Relaxed surfaces of BiTaLi6O8 (P2)

Miller indices refer to the conventional cell with roughly a = 5.2 Å, b = 6.2 Å, c = 5.2 Å, beta = 110.0°. A slab's termination, or an adsorbate's site, needn't be the most stable one. Unless it was free, the lattice is the bulk crystal's, which may come from another functional.

A (10-1) slab (3 Bi, 18 Li, 24 O and 3 Ta atoms), relaxed in r2SCAN with the first 16 atoms held:
48
Lattice="6.0755 0 0 0 6.1785 0 0 0 25.5125" pbc="T T F"
O 0.047 2.228 11.624
Li 4.509 0.783 11.686
Ta 1.471 0.996 11.686
O 2.896 2.228 11.748
Li 4.509 3.482 11.686
Li 1.471 3.843 11.686
O 0.051 5.555 11.712
O 2.891 5.555 11.66
O 1.395 0.685 13.657
O 4.526 3.846 13.717
Li 6.012 2.345 13.773
Li 2.974 2.581 13.773
O 1.423 3.846 13.829
Li 2.974 5.234 13.773
Bi 6.012 5.241 13.773
O 4.554 0.685 13.889
O 5.773 5.96 6.799
Li 1.659 0.322 6.887
O 3.005 1.838 6.926
Li 4.839 4.277 7.123
Ta 4.627 1.084 7.5
O 5.781 2.549 7.51
Li 1.603 3.08 7.522
O 3.178 5.38 7.524
O 4.448 0.812 9.416
O 1.536 3.792 9.516
Bi 2.99 5.24 9.548
Li 5.995 2.644 9.564
O 1.511 0.643 9.734
Li 3.079 2.365 9.76
O 4.512 3.908 9.774
Li 6.044 5.197 9.805
Li 1.462 0.759 15.796
O 3.031 2.209 15.803
Li 1.43 3.46 15.847
Li 4.427 3.86 15.832
O 5.921 5.572 15.831
Ta 4.474 0.993 15.881
O 5.888 2.247 15.939
O 3.08 5.523 15.881
O 4.435 0.692 17.82
Li 6.004 5.375 17.847
Li 2.727 2.201 17.937
Li 5.928 2.637 17.941
O 1.458 3.766 17.876
Bi 2.879 5.245 17.932
O 4.428 3.969 18.079
O 1.552 0.554 18.168

A (10-1) slab (3 Bi, 18 Li, 24 O and 3 Ta atoms), relaxed in r2SCAN with the first 23 atoms held:
48
Lattice="6.0755 0 0 0 6.1785 0 0 0 27.3608" pbc="T T F"
O 4.465 0.685 11.564
O 1.52 3.846 11.624
Li 3.006 2.345 11.68
Li 6.044 2.581 11.68
O 4.492 3.846 11.735
Bi 3.006 5.241 11.68
Li 6.044 5.234 11.68
O 1.547 0.685 11.796
O 0.047 2.228 13.704
O 2.891 5.555 13.74
Li 4.509 0.783 13.766
Ta 1.471 0.996 13.766
O 2.896 2.228 13.829
Li 4.509 3.482 13.766
Li 1.471 3.843 13.766
O 0.051 5.555 13.793
O 1.395 0.685 15.737
O 4.526 3.846 15.797
Li 6.012 2.345 15.853
Li 2.974 2.581 15.853
O 1.423 3.846 15.909
Li 2.974 5.234 15.853
Bi 6.012 5.241 15.853
Bi 0.085 5.256 7.268
O 4.631 3.914 7.473
O 4.373 0.906 7.61
Li 3.17 2.589 7.584
O 1.511 3.724 7.588
Li 5.937 2.523 7.669
Li 3.099 4.963 7.796
O 5.993 5.646 9.367
Ta 4.494 0.992 9.509
O 3.069 2.243 9.609
O 5.951 2.236 9.644
Li 1.509 3.467 9.576
Li 4.686 3.88 9.63
O 3.103 5.56 9.608
Li 1.375 0.838 9.866
O 4.526 0.716 15.982
Ta 4.439 0.995 17.931
O 3.066 2.267 17.87
Li 1.426 3.396 17.909
O 5.883 5.515 17.885
Li 1.407 0.671 18.001
Li 4.371 3.953 18.001
O 5.912 2.133 18.124
O 3.028 5.517 18.059
O 3.616 6.036 19.331

A (011) slab (3 Bi, 18 Li, 24 O and 3 Ta atoms), relaxed in r2SCAN with the first 18 atoms held:
48
Lattice="5.1435 0 0 -1.5928 7.9043 0 0 0 25.7478" pbc="T T F"
O 3.539 1.297 10.591
Li 1.775 2.276 11.304
O 0.758 0.245 11.371
O 2.637 4.166 11.447
Li 3.551 6.072 11.428
Li 0.979 5.183 12.137
O 0.012 2.753 12.416
O 1.871 7.002 12.407
Ta 4.347 0.758 12.514
Bi 3.551 3.807 13.235
O 2.792 1.759 13.268
O -0.679 5.63 13.282
Li 0.183 7.425 13.502
O 0.087 0.494 14.157
Li 0.979 2.462 14.308
Li 2.754 6.437 14.29
O 1.946 4.372 14.444
Li 0.183 5.35 15.157
O 0.603 5.107 7.518
O 4.074 1.184 7.639
Li -0.185 3.093 7.634
Li 1.557 7.173 7.648
Li 2.68 2.169 8.604
O 0.011 7.522 8.643
O 3.499 3.927 8.678
Ta -0.665 5.541 8.76
O 2.77 6.589 9.23
Bi -0.025 0.715 9.296
O 0.933 2.53 9.386
Li 1.831 4.403 9.573
O 0.127 5.296 10.414
Li 4.375 3.331 10.474
Li 0.918 7.375 10.536
Li 3.514 1.22 15.227
O 4.278 3.346 15.244
O 1.021 7.226 15.288
Li 0.941 0.343 15.996
O 1.815 2.165 16.308
Ta 2.684 3.832 16.405
O 3.546 5.854 16.438
O 4.441 0.832 17.014
Li 0.029 2.593 16.999
O 1.144 4.845 17.075
Bi 1.903 6.936 17.09
O 3.691 3.488 17.93
Li -0.452 5.276 17.991
Li 2.958 1.586 18.094
O 0.554 7.449 18.433

A (100) slab (3 Bi, 18 Li, 24 O and 3 Ta atoms), relaxed in r2SCAN with the first 20 atoms held:
48
Lattice="5.1808 0 0 0 6.1785 0 0 0 29.5832" pbc="T T F"
Li 4.39 0.783 12.344
Li 1.8 2.581 12.344
Li 4.39 3.482 12.344
Li 1.8 5.234 12.344
O 0.216 2.228 13.607
O 2.764 3.846 13.561
O 2.642 0.685 13.685
O 0.147 5.555 13.663
Ta 1.009 0.996 14.792
Li 3.6 2.345 14.792
Li 1.009 3.843 14.792
Bi 3.6 5.241 14.792
O 4.557 0.685 15.898
O 1.872 5.555 15.92
O 1.803 2.228 15.976
O 4.435 3.846 16.022
Li 2.809 0.783 17.239
Li 0.218 2.581 17.239
Li 2.809 3.482 17.239
Li 0.218 5.234 17.239
Li 3.866 2.326 7.876
Li 1.346 3.828 7.921
O 4.722 3.757 8.547
O 2.108 2.31 8.654
O 4.293 0.737 8.813
O 1.84 5.462 8.833
Bi 0.024 5.269 9.824
Ta 2.616 0.972 9.857
Li 0.032 2.35 10.041
Li 2.603 3.852 10.128
O 0.973 0.731 10.951
O 3.507 5.523 11.002
O 3.401 2.193 11.104
O 0.844 3.883 11.135
O 3.82 2.21 18.461
O 1.144 3.87 18.456
O 1.019 0.646 18.643
O 3.734 5.564 18.591
Li 4.506 3.84 19.269
Ta 4.554 1.02 19.733
Li 1.993 2.39 19.712
Bi 2.003 5.223 19.759
O 2.91 0.744 20.788
O 2.978 3.792 20.771
O 0.213 2.275 20.863
O 0.324 5.635 20.969
Li 4.65 3.963 21.552
Li 1.311 1.022 21.756
